Relaxed structures from a DFT study of these cases:
- a Ga dangling bond (backed by three N) with added F near the interface of Al2SiO5 on GaN(0001)
- a Ga dangling bond (backed by three N) near the interface of Al2SiO5 on GaN(0001)

They can include metastable forms and reference structures, such as a clean host or a free molecule. Learned potentials proposed many of the starting structures, and made any amorphous part.

A periodic cell (Al30FGa75H4N75O76Si15, charge +3, net moment 2 μB), relaxed in HSE06:
276
Lattice="11.4785 0 0 -0.4415 11.47 0 0.5053 -0.5656 23.5528" pbc="T T T"
N 3.581 0.912 0.008
N 10.277 7.844 0.048
N 7.228 8.604 0.036
N 0.99 10.124 0.027
N 9.379 10.854 0.046
N 0.465 1.657 0.055
N 2.686 3.96 0.058
N 8.056 5.564 0.052
Ga 8.436 0.677 0.403
Ga 5.37 1.484 0.463
Ga 7.524 3.759 0.459
Ga 4.488 4.516 0.547
Ga 9.862 6.008 0.55
Ga 3.626 7.532 0.493
Ga 5.833 9.821 0.528
Ga 2.254 2.189 0.642
Ga 10.706 3.015 0.571
Ga 1.416 5.301 0.568
Ga 6.676 6.833 0.597
Ga 0.579 8.324 0.627
Ga 2.81 10.544 0.555
Ga 8.928 9.066 0.694
Ga -0.336 11.358 0.671
N 8.453 0.65 2.437
N 5.389 1.438 2.463
N 7.563 3.755 2.48
N 4.493 4.495 2.538
N 1.43 5.296 2.539
N 9.802 6.046 2.531
N 3.608 7.557 2.512
N 5.834 9.871 2.512
N 2.746 10.612 2.535
N 2.301 2.187 2.579
N 10.687 2.974 2.623
N 6.711 6.806 2.571
N 0.552 8.323 2.572
N 8.935 9.095 2.624
N -0.357 11.353 2.602
Ga 8.875 2.454 2.76
Ga 6.688 0.17 3.123
Ga 5.799 3.22 3.115
Ga 11.148 4.823 3.112
Ga 8.035 5.536 3.134
Ga 4.931 6.287 3.138
Ga 4.065 9.33 3.139
Ga 3.639 0.909 3.165
Ga 0.565 1.648 3.153
Ga 2.736 3.994 3.153
Ga 1.883 7.063 3.197
Ga 10.267 7.817 3.196
Ga 7.143 8.59 3.17
Ga 1.002 10.097 3.207
Ga 9.349 10.881 3.18
F 8.846 2.431 4.986
N 6.693 0.176 5.104
N 3.625 0.92 5.137
N 0.554 1.657 5.13
N 5.796 3.216 5.095
N 2.709 3.978 5.132
N 11.137 4.802 5.087
N 8.046 5.519 5.119
N 4.939 6.283 5.115
N 7.152 8.601 5.139
N 4.049 9.343 5.116
N 9.366 10.892 5.147
N 1.861 7.062 5.154
N 10.262 7.815 5.159
N 0.973 10.118 5.169
Ga 10.805 3.012 5.407
Ga 11.575 -0.106 5.828
Ga 5.368 1.443 5.777
Ga 2.334 2.199 5.8
Ga 7.368 3.919 5.83
Ga 4.453 4.523 5.756
Ga 1.444 5.292 5.777
Ga 9.809 6.042 5.772
Ga 6.682 6.829 5.754
Ga 3.633 7.565 5.777
Ga 0.554 8.336 5.809
Ga 8.926 9.062 5.779
Ga 5.784 9.829 5.769
Ga 2.743 10.608 5.807
Ga 8.392 0.413 5.86
N 10.146 2.831 7.22
N 8.432 0.614 7.738
N 5.389 1.454 7.72
N 7.498 3.755 7.712
N 4.472 4.521 7.708
N 1.476 5.317 7.724
N 9.83 6.032 7.712
N 6.71 6.79 7.702
N 3.66 7.566 7.723
N 8.923 9.104 7.732
N 5.807 9.842 7.72
N 11.564 -0.095 7.791
N 2.367 2.191 7.772
N 0.562 8.349 7.764
N 2.743 10.607 7.776
N 11.116 3.094 7.983
Ga 8.05 5.551 8.341
Ga 6.646 0.136 8.373
Ga 3.673 0.893 8.429
Ga 8.624 2.384 8.411
Ga 5.725 3.248 8.4
Ga 2.745 4.014 8.418
Ga 4.943 6.282 8.406
Ga 1.925 7.093 8.396
Ga 10.264 7.848 8.366
Ga 7.146 8.574 8.363
Ga 4.061 9.314 8.433
Ga 0.736 1.539 8.526
Ga 11.25 5.011 8.486
Ga 0.998 10.105 8.479
Ga 9.358 10.852 8.463
N 8.077 5.545 10.243
N 6.708 0.223 10.271
N 8.941 2.486 10.292
N 5.805 3.263 10.324
N 1.893 7.054 10.318
N 10.299 7.815 10.29
N 7.137 8.565 10.293
N 3.644 0.909 10.389
N 0.533 1.67 10.415
N 2.736 4.01 10.375
N 11.176 4.794 10.365
N 4.938 6.255 10.357
N 4.068 9.293 10.377
N 9.314 10.859 10.414
N 0.977 10.168 10.477
Ga 2.321 2.214 10.946
Ga 7.587 3.805 10.884
Ga 9.815 6.066 10.912
Ga 6.712 6.778 10.908
Ga 5.836 9.87 10.919
Ga 8.434 0.695 10.993
Ga 5.405 1.457 10.973
Ga 10.713 3.011 10.969
Ga 1.455 5.317 11.033
Ga 0.576 8.32 10.951
Ga 8.897 9.014 11.012
Ga 11.492 -0.088 11.107
Ga 4.498 4.517 11.086
Ga 3.632 7.52 11.124
Ga 2.813 10.58 11.133
H 9.02 8.637 12.488
O 6.053 10.381 12.6
O 7.592 3.818 12.713
O 9.79 5.679 12.724
O 6.854 6.392 12.679
O 0.937 8.191 12.736
O 8.372 1.09 12.831
O 5.471 1.819 12.812
O 2.244 2.099 12.779
O 11.096 0.371 12.921
O 11.104 3.157 12.86
O 4.166 4.151 12.935
O 1.177 5.443 12.9
O 3.547 7.038 12.88
O 3.314 10.418 12.883
Al 7.129 2.253 13.434
Al 0.617 1.786 13.539
Al 11.12 4.821 13.53
Al 8.199 5.427 13.547
Al 3.879 2.223 13.637
Al 2.175 6.613 13.84
Al 9.514 0.175 13.911
O 8.158 10.083 14.013
Si 6.471 10.078 14.094
Si 0.555 8.806 14.178
Al 6.357 7.037 14.286
O 1.343 10.183 14.44
Si 2.877 10.772 14.383
Si 4.297 4.744 14.474
O 10.496 8.86 14.469
O 3.464 0.869 14.641
O 8.125 7.024 14.626
O 5.937 8.647 14.575
O 5.582 5.583 14.838
O 8.83 4.46 14.876
Al 8.845 8.619 14.868
O 7.145 2.405 15.096
O 2.973 5.49 15.126
O 1.171 7.53 15.067
O 6.497 -0.289 15.159
O 0.794 1.759 15.205
O 4.113 3.232 15.153
O 11.216 5.255 15.293
O 9.74 0.776 15.469
O 3.57 10.268 15.836
Si 9.793 4.769 16.067
Al 0.112 6.774 16.436
O 8.614 9.226 16.427
Al 5.629 -0.386 16.644
Al 1.103 0.889 16.602
Si 6.713 2.439 16.591
O 5.354 1.514 16.85
Al 3.701 2.393 16.777
O 10.123 3.418 16.943
O 0.789 10.633 16.886
Al 9.519 1.335 17.032
O 1.749 3.531 17.047
Al 2.771 5.037 17.003
O 9.7 6.138 16.964
O 6.63 3.889 17.233
O 2.732 1.005 17.309
O 1.466 6.2 17.428
O 11.175 8.192 17.36
Al 2.669 10.653 17.38
O 7.814 1.619 17.545
O 3.892 6.61 17.712
Al 11.711 3.266 17.795
O 4.028 3.888 17.751
O 6.706 6.789 17.75
Si 8.148 9.697 17.84
O 6.538 10.127 17.764
O 11.312 1.405 17.913
Si 0.409 9.453 17.951
O 9.38 -0.284 18.232
Al 8.431 6.746 18.228
O 2.035 9.073 18.176
O 4.222 10.806 18.2
Al 2.416 7.347 18.443
Si 5.317 6.899 18.535
Al 5.579 4.089 18.594
O 8.443 8.448 18.837
Al 5.437 10.059 19.206
O 11.262 10.198 19.205
Al 10.76 0.139 19.258
O 11.33 4.084 19.302
O 8.828 5.317 19.273
O 4.956 8.299 19.303
Al 7.54 1.716 19.384
O 9.155 2.543 19.505
O 6.208 2.815 19.646
O 5.388 5.582 19.559
Si 9.73 4.097 19.706
O 7.095 0.073 19.957
O 2.058 6.977 20.046
O 10.676 0.893 20.915
O 5.344 10.023 21.071
O 1.748 -0.375 21.311
O 1.41 2.559 21.294
O 10.065 3.828 21.34
O 2.313 4.723 21.279
O 9.381 7.297 21.302
O 6.347 7.484 21.349
O 7.641 1.946 21.368
O 4.595 2.6 21.398
O 0.221 8.652 21.448
O 2.926 9.034 21.363
O 8.035 9.855 21.355
Al 9.418 2.138 21.512
Si 6.22 2.92 21.479
Al 0.446 4.229 21.459
O 6.682 4.46 21.513
Al 5.662 5.862 21.483
O 0.282 6.027 21.465
Si 2.408 6.351 21.474
O 4.043 6.664 21.502
Al 4.606 8.422 21.48
Si 6.744 10.796 21.456
Al 0.83 0.985 21.738
Al 7.922 8.134 21.672
Al 3.039 3.205 21.756
Si 10.871 7.316 21.837
Si 1.518 9.582 21.797
H 4.04 0.345 22.541
H 8.52 5.024 22.586
H 9.899 10.19 22.582
N 7.16 -0.355 23.239
N 6.283 2.681 23.41
N 2.306 6.519 23.352
N 9.449 1.926 23.456
N 11.684 4.174 23.486
N 5.464 5.711 23.528
N 4.621 8.732 23.478

A periodic cell (Al30FGa75H4N75O76Si15, charge +2, net moment 1 μB), relaxed in HSE06:
276
Lattice="11.4785 0 0 -0.4415 11.47 0 0.5053 -0.5656 23.5528" pbc="T T T"
N 7.225 8.599 0.024
N 1.002 10.116 0.046
N 9.353 10.854 0.042
N 3.583 0.931 0.069
N 2.69 3.952 0.115
N 8.071 5.554 0.07
N 10.284 7.844 0.064
N 0.451 1.66 0.152
Ga 8.445 0.716 0.466
Ga 5.404 1.492 0.474
Ga 7.551 3.742 0.516
Ga 3.634 7.534 0.502
Ga 5.843 9.826 0.535
Ga 10.623 3.04 0.579
Ga 4.518 4.526 0.552
Ga 1.409 5.298 0.608
Ga 9.867 6.011 0.599
Ga 6.688 6.825 0.596
Ga 2.823 10.546 0.575
Ga -0.362 11.313 0.648
Ga 2.247 2.194 0.702
Ga 0.586 8.315 0.651
Ga 8.918 9.059 0.696
N 8.492 0.678 2.47
N 5.493 1.444 2.457
N 10.542 3.037 2.546
N 7.563 3.768 2.494
N 4.569 4.551 2.524
N 3.612 7.558 2.52
N 5.843 9.873 2.517
N 1.423 5.292 2.576
N 9.833 6.037 2.567
N 6.735 6.814 2.559
N 0.561 8.341 2.591
N 8.92 9.053 2.617
N 2.76 10.626 2.552
N 11.048 11.265 2.588
N 2.57 2.262 2.697
Ga 0.078 1.583 3.013
Ga 6.756 0.157 3.163
Ga 3.855 0.831 3.216
Ga 8.79 2.481 3.161
Ga 5.827 3.245 3.153
Ga 2.858 4.185 3.215
Ga 11.142 4.774 3.206
Ga 8.046 5.536 3.168
Ga 4.978 6.328 3.159
Ga 1.883 7.078 3.223
Ga 10.273 7.81 3.22
Ga 7.137 8.575 3.192
Ga 4.082 9.321 3.166
Ga 1.013 10.118 3.23
Ga 9.274 10.813 3.218
N 1.699 2.029 3.726
N 6.751 0.162 5.124
N 3.75 0.88 5.15
N 8.868 2.459 5.121
N 5.822 3.233 5.113
N 2.807 4.088 5.148
N 8.053 5.524 5.133
N 4.965 6.313 5.119
N 7.142 8.584 5.145
N 4.067 9.343 5.132
N 11.151 4.741 5.152
N 1.87 7.063 5.168
N 10.272 7.834 5.171
N 0.989 10.14 5.179
N 9.33 10.847 5.164
F 0.094 1.557 5.431
Ga 2.513 2.261 5.647
Ga 8.48 0.672 5.819
Ga 5.469 1.449 5.802
Ga 7.553 3.758 5.777
Ga 4.56 4.557 5.798
Ga 1.438 5.283 5.812
Ga 9.809 6.059 5.779
Ga 6.712 6.803 5.776
Ga 3.65 7.566 5.8
Ga 0.567 8.316 5.832
Ga 8.883 9.052 5.809
Ga 5.823 9.856 5.792
Ga 2.774 10.606 5.838
Ga 10.461 3.14 5.89
Ga 11.035 11.109 5.949
N 2.277 2.192 7.625
N 5.389 1.464 7.73
N 7.596 3.731 7.72
N 4.505 4.51 7.731
N 1.424 5.273 7.739
N 9.827 6.035 7.712
N 6.7 6.79 7.718
N 3.641 7.558 7.739
N 5.82 9.864 7.739
N 11.547 -0.129 7.826
N 8.494 0.681 7.754
N 10.666 2.988 7.758
N 0.564 8.355 7.774
N 8.92 9.085 7.752
N 2.74 10.607 7.782
Ga 8.046 5.532 8.322
Ga 6.706 0.185 8.364
Ga 3.628 0.925 8.375
Ga 0.52 1.693 8.353
Ga 8.904 2.463 8.42
Ga 5.818 3.249 8.384
Ga 2.741 3.991 8.361
Ga 11.149 4.776 8.389
Ga 4.94 6.281 8.419
Ga 1.89 7.054 8.4
Ga 10.269 7.819 8.377
Ga 7.14 8.57 8.376
Ga 4.068 9.32 8.437
Ga 1 10.118 8.509
Ga 9.315 10.849 8.474
N 8.07 5.541 10.238
N 6.7 0.22 10.275
N 3.626 0.92 10.34
N 0.498 1.689 10.311
N 5.811 3.264 10.315
N 2.729 3.99 10.327
N 11.16 4.753 10.315
N 1.887 7.047 10.321
N 10.301 7.807 10.303
N 7.131 8.56 10.304
N 8.939 2.483 10.355
N 4.931 6.254 10.364
N 4.06 9.294 10.38
N 9.295 10.848 10.426
N 0.971 10.165 10.492
Ga 5.391 1.465 10.937
Ga 2.277 2.198 10.877
Ga 7.59 3.795 10.879
Ga 9.822 6.036 10.873
Ga 6.712 6.769 10.904
Ga 5.833 9.875 10.911
Ga 11.48 -0.061 11.049
Ga 8.422 0.705 10.991
Ga 10.699 2.999 10.982
Ga 4.485 4.5 11.044
Ga 1.428 5.292 10.967
Ga 0.574 8.313 10.959
Ga 8.896 9.003 11.02
Ga 3.628 7.517 11.12
Ga 2.81 10.597 11.11
H 9.007 8.617 12.496
O 6.024 10.34 12.611
O 2.23 2.074 12.729
O 7.566 3.824 12.717
O 9.79 5.661 12.703
O 6.853 6.4 12.681
O 8.342 1.08 12.843
O 5.448 1.818 12.791
O 0.958 8.18 12.754
O 11.085 0.384 12.888
O 11.114 3.154 12.87
O 4.139 4.157 12.906
O 1.175 5.448 12.857
O 3.553 7.063 12.887
O 3.298 10.479 12.87
Al 7.104 2.255 13.424
Al 0.618 1.776 13.519
Al 11.132 4.825 13.502
Al 8.197 5.422 13.525
Al 3.858 2.238 13.598
Al 2.148 6.641 13.797
Al 9.508 0.181 13.891
O 8.154 10.086 14.011
Si 6.468 10.072 14.098
Si 0.556 8.816 14.185
Al 6.359 7.038 14.284
Si 4.274 4.761 14.441
O 1.343 10.195 14.441
Si 2.87 10.806 14.374
O 10.497 8.878 14.468
O 8.131 7.023 14.622
O 5.956 8.645 14.618
O 3.449 0.904 14.65
O 5.557 5.594 14.827
O 8.796 4.468 14.88
Al 8.842 8.622 14.852
O 7.131 2.404 15.09
O 4.099 3.247 15.124
O 2.946 5.499 15.098
O 1.161 7.537 15.076
O 6.498 -0.285 15.157
O 0.79 1.732 15.187
O 11.207 5.255 15.272
O 9.738 0.761 15.462
O 3.567 10.291 15.826
Si 9.786 4.768 16.045
Al 0.106 6.771 16.434
O 8.626 9.213 16.425
Al 5.626 -0.382 16.636
Al 1.096 0.872 16.589
Si 6.703 2.44 16.584
Al 3.683 2.387 16.732
O 5.342 1.516 16.84
O 10.114 3.408 16.914
O 0.787 10.619 16.886
Al 9.509 1.329 17.018
O 1.741 3.523 17.001
Al 2.761 5.031 16.962
O 9.708 6.133 16.957
O 6.621 3.885 17.239
O 2.723 1.001 17.306
O 1.466 6.19 17.421
O 11.179 8.18 17.388
Al 2.671 10.652 17.375
O 7.806 1.617 17.542
O 4.01 3.883 17.725
O 3.895 6.616 17.698
Al 11.705 3.261 17.756
O 6.709 6.785 17.757
Si 8.155 9.692 17.834
O 6.546 10.124 17.761
O 11.308 1.402 17.899
Si 0.416 9.447 17.963
O 9.389 -0.29 18.228
Al 8.437 6.743 18.22
O 2.044 9.067 18.178
O 4.227 10.802 18.195
Al 2.417 7.334 18.437
Si 5.314 6.898 18.531
Al 5.551 4.08 18.587
O 8.45 8.444 18.835
Al 5.447 10.059 19.203
O 11.283 10.209 19.217
Al 10.768 0.145 19.254
O 11.331 4.079 19.258
O 8.84 5.322 19.27
O 4.959 8.3 19.302
Al 7.523 1.723 19.382
O 9.146 2.55 19.508
O 6.176 2.809 19.646
O 5.367 5.578 19.554
Si 9.747 4.1 19.69
O 7.103 0.069 19.953
O 2.069 6.967 20.044
O 10.681 0.899 20.915
O 5.353 10.024 21.072
O 10.088 3.833 21.325
O 2.32 4.713 21.31
O 9.395 7.294 21.311
O 6.348 7.483 21.338
O 8.04 9.849 21.348
O 1.732 -0.363 21.375
O 7.627 1.947 21.351
O 1.403 2.557 21.363
O 4.59 2.599 21.433
O 2.93 9.055 21.359
Al 9.405 2.145 21.494
Si 6.22 2.923 21.491
Al 0.447 4.231 21.521
O 6.677 4.464 21.504
Al 5.656 5.865 21.48
O 0.311 6.036 21.48
Si 2.399 6.346 21.482
O 4.036 6.673 21.51
Al 4.608 8.426 21.481
O 0.231 8.652 21.464
Si 6.756 10.796 21.459
Al 7.925 8.128 21.666
Al 0.805 0.991 21.795
Al 3.038 3.2 21.805
Si 1.523 9.584 21.816
Si 10.88 7.316 21.856
H 4.026 0.389 22.603
H 8.552 5.002 22.604
H 9.826 10.2 22.578
N 7.174 -0.353 23.243
N 9.435 1.924 23.403
N 6.303 2.688 23.414
N 2.311 6.512 23.372
N 11.684 4.181 23.503
N 5.47 5.718 23.517
N 4.625 8.738 23.482

A periodic cell (Al30FGa75H4N75O76Si15, charge +2, net moment 1 μB), relaxed in HSE06:
276
Lattice="11.4785 0 0 -0.4415 11.47 0 0.5053 -0.5656 23.5528" pbc="T T T"
N 3.582 0.916 0.013
N 7.231 8.602 0.04
N 0.991 10.128 0.031
N 0.465 1.659 0.054
N 2.689 3.962 0.065
N 8.062 5.56 0.058
N 10.279 7.845 0.055
N 9.38 10.857 0.053
Ga 8.442 0.69 0.422
Ga 5.374 1.486 0.47
Ga 7.537 3.751 0.477
Ga 3.629 7.533 0.505
Ga 5.837 9.822 0.536
Ga 10.698 3.011 0.592
Ga 4.493 4.516 0.557
Ga 1.418 5.3 0.587
Ga 9.866 6.008 0.57
Ga 6.682 6.829 0.606
Ga 0.581 8.327 0.637
Ga 2.812 10.547 0.566
Ga 2.251 2.19 0.655
Ga 8.93 9.071 0.703
Ga -0.335 11.366 0.684
N 8.456 0.656 2.442
N 5.393 1.438 2.464
N 7.567 3.752 2.483
N 4.498 4.496 2.541
N 1.43 5.297 2.548
N 9.809 6.043 2.542
N 3.613 7.558 2.515
N 5.839 9.871 2.514
N 2.749 10.613 2.539
N 2.299 2.19 2.585
N 10.681 2.975 2.604
N 6.716 6.805 2.575
N 0.555 8.328 2.577
N 8.94 9.097 2.629
N -0.354 11.363 2.609
Ga 8.878 2.455 2.851
Ga 6.693 0.17 3.135
Ga 5.804 3.221 3.128
Ga 11.147 4.803 3.142
Ga 8.04 5.53 3.146
Ga 4.936 6.287 3.147
Ga 4.069 9.332 3.148
Ga 3.641 0.913 3.171
Ga 0.55 1.668 3.181
Ga 2.739 3.996 3.166
Ga 1.886 7.065 3.204
Ga 10.271 7.815 3.208
Ga 7.148 8.589 3.181
Ga 1.002 10.105 3.217
Ga 9.351 10.887 3.191
F 8.612 2.363 4.944
N 6.696 0.16 5.109
N 3.646 0.912 5.136
N 0.602 1.649 5.13
N 5.793 3.219 5.101
N 2.719 3.985 5.139
N 11.177 4.84 5.09
N 8.055 5.505 5.124
N 4.947 6.286 5.119
N 7.159 8.594 5.144
N 4.058 9.346 5.12
N 1.88 7.087 5.155
N 10.266 7.821 5.166
N 0.977 10.124 5.174
N 9.367 10.904 5.153
Ga 11.047 3.087 5.674
Ga 11.579 -0.092 5.832
Ga 5.383 1.438 5.78
Ga 2.37 2.192 5.813
Ga 7.408 3.872 5.826
Ga 4.469 4.522 5.761
Ga 1.473 5.323 5.792
Ga 9.818 6.036 5.777
Ga 6.697 6.816 5.758
Ga 3.647 7.573 5.784
Ga 0.557 8.344 5.816
Ga 8.93 9.074 5.785
Ga 5.795 9.831 5.776
Ga 2.749 10.609 5.811
Ga 8.402 0.465 5.856
N 10.011 2.801 7.221
N 8.41 0.595 7.745
N 5.389 1.445 7.724
N 11.254 3.132 7.669
N 7.471 3.75 7.72
N 4.475 4.526 7.711
N 1.498 5.347 7.734
N 9.837 6.018 7.716
N 6.715 6.788 7.706
N 3.664 7.571 7.728
N 8.931 9.097 7.737
N 5.804 9.832 7.727
N 11.562 -0.073 7.794
N 2.397 2.189 7.78
N 0.563 8.361 7.77
N 2.743 10.605 7.779
Ga 8.05 5.532 8.329
Ga 6.645 0.129 8.374
Ga 3.672 0.891 8.432
Ga 8.633 2.382 8.421
Ga 5.721 3.244 8.395
Ga 2.748 4.019 8.405
Ga 11.257 4.919 8.43
Ga 4.947 6.283 8.403
Ga 1.923 7.104 8.402
Ga 10.27 7.83 8.363
Ga 7.152 8.571 8.361
Ga 4.06 9.315 8.435
Ga 0.69 1.626 8.472
Ga 0.988 10.128 8.476
Ga 9.354 10.859 8.45
N 8.072 5.539 10.238
N 6.7 0.217 10.28
N 8.931 2.482 10.311
N 5.796 3.258 10.325
N 11.171 4.778 10.333
N 1.893 7.059 10.325
N 10.299 7.811 10.291
N 7.138 8.563 10.295
N 3.64 0.906 10.394
N 0.52 1.68 10.387
N 2.732 4.009 10.369
N 4.936 6.255 10.358
N 4.065 9.292 10.382
N 9.309 10.859 10.408
N 0.972 10.17 10.479
Ga 2.306 2.211 10.924
Ga 7.579 3.8 10.878
Ga 9.819 6.05 10.882
Ga 6.713 6.774 10.899
Ga 0.573 8.322 10.95
Ga 5.835 9.867 10.918
Ga 8.429 0.693 10.989
Ga 5.399 1.455 10.971
Ga 10.705 3.009 10.957
Ga 1.443 5.313 11.004
Ga 8.902 9.013 11.004
Ga 11.487 -0.075 11.08
Ga 4.49 4.513 11.074
Ga 3.632 7.519 11.124
Ga 2.809 10.581 11.13
H 9.025 8.656 12.486
O 6.034 10.357 12.61
O 7.579 3.819 12.712
O 9.787 5.673 12.706
O 6.849 6.395 12.676
O 0.94 8.189 12.743
O 8.357 1.084 12.834
O 5.461 1.817 12.815
O 2.236 2.095 12.766
O 11.087 0.374 12.909
O 11.1 3.157 12.857
O 4.157 4.152 12.929
O 1.174 5.447 12.882
O 3.552 7.047 12.886
O 3.303 10.424 12.885
Al 7.119 2.254 13.432
Al 0.611 1.784 13.526
Al 11.122 4.823 13.509
Al 8.197 5.426 13.528
Al 3.867 2.228 13.627
Al 2.164 6.623 13.822
Al 9.508 0.176 13.901
O 8.151 10.083 14.014
Si 6.465 10.072 14.1
Si 0.551 8.807 14.181
Al 6.356 7.035 14.283
O 1.336 10.187 14.445
Si 2.869 10.78 14.383
Si 4.287 4.748 14.464
O 10.494 8.86 14.476
O 3.454 0.877 14.643
O 8.126 7.023 14.619
O 5.945 8.642 14.6
O 5.572 5.586 14.836
O 8.81 4.464 14.87
Al 8.84 8.62 14.861
O 7.137 2.401 15.097
O 4.103 3.237 15.147
O 2.963 5.495 15.117
O 1.166 7.53 15.069
O 6.491 -0.291 15.162
O 0.784 1.745 15.194
O 11.209 5.252 15.278
O 9.732 0.766 15.466
O 3.562 10.273 15.837
Si 9.785 4.764 16.049
Al 0.108 6.767 16.433
O 8.612 9.223 16.424
Al 5.621 -0.383 16.645
Al 1.092 0.87 16.588
Si 6.699 2.437 16.59
O 5.337 1.515 16.847
Al 3.676 2.396 16.768
O 10.117 3.4 16.909
O 0.783 10.618 16.884
Al 9.508 1.342 17.023
O 1.756 3.522 17.017
Al 2.772 5.038 16.989
O 9.699 6.128 16.958
O 6.618 3.887 17.232
O 2.718 0.998 17.306
O 1.465 6.192 17.423
O 11.172 8.178 17.37
Al 2.664 10.648 17.382
O 7.802 1.616 17.543
O 3.891 6.608 17.705
O 6.706 6.783 17.749
Al 11.711 3.257 17.759
O 4.018 3.886 17.751
Si 8.146 9.696 17.836
O 6.537 10.127 17.765
O 11.309 1.399 17.897
Si 0.405 9.443 17.956
O 9.376 -0.286 18.229
Al 8.431 6.74 18.225
O 2.032 9.066 18.178
O 4.218 10.804 18.203
Al 2.414 7.338 18.443
Si 5.316 6.896 18.532
Al 5.569 4.085 18.596
O 8.444 8.444 18.83
O 11.326 4.089 19.247
Al 5.437 10.056 19.207
O 11.257 10.196 19.204
Al 10.757 0.142 19.251
O 8.831 5.314 19.27
O 4.958 8.298 19.294
Al 7.539 1.72 19.388
O 9.158 2.544 19.49
O 6.202 2.814 19.645
O 5.381 5.581 19.557
Si 9.744 4.095 19.687
O 7.096 0.075 19.963
O 2.062 6.972 20.046
O 10.679 0.895 20.906
O 5.345 10.02 21.07
O 1.746 -0.375 21.308
O 1.411 2.562 21.3
O 10.089 3.825 21.32
O 2.315 4.724 21.291
O 9.385 7.296 21.305
O 7.648 1.958 21.358
O 4.597 2.605 21.402
O 6.348 7.485 21.35
O 2.925 9.036 21.364
O 8.034 9.849 21.352
Al 9.424 2.14 21.512
Si 6.224 2.925 21.487
Al 0.452 4.23 21.506
O 6.683 4.466 21.509
Al 5.66 5.865 21.492
O 0.289 6.03 21.47
Si 2.406 6.353 21.481
O 4.042 6.668 21.503
Al 4.605 8.424 21.496
O 0.224 8.651 21.452
Si 6.746 10.792 21.461
Al 0.829 0.987 21.742
Al 7.924 8.13 21.681
Al 3.041 3.205 21.768
Si 10.872 7.317 21.846
Si 1.517 9.585 21.804
H 4.04 0.349 22.547
H 8.528 5.019 22.592
H 9.898 10.197 22.59
N 7.165 -0.353 23.24
N 9.453 1.927 23.44
N 6.291 2.683 23.409
N 2.308 6.521 23.358
N 11.687 4.173 23.495
N 5.467 5.712 23.529
N 4.623 8.734 23.482
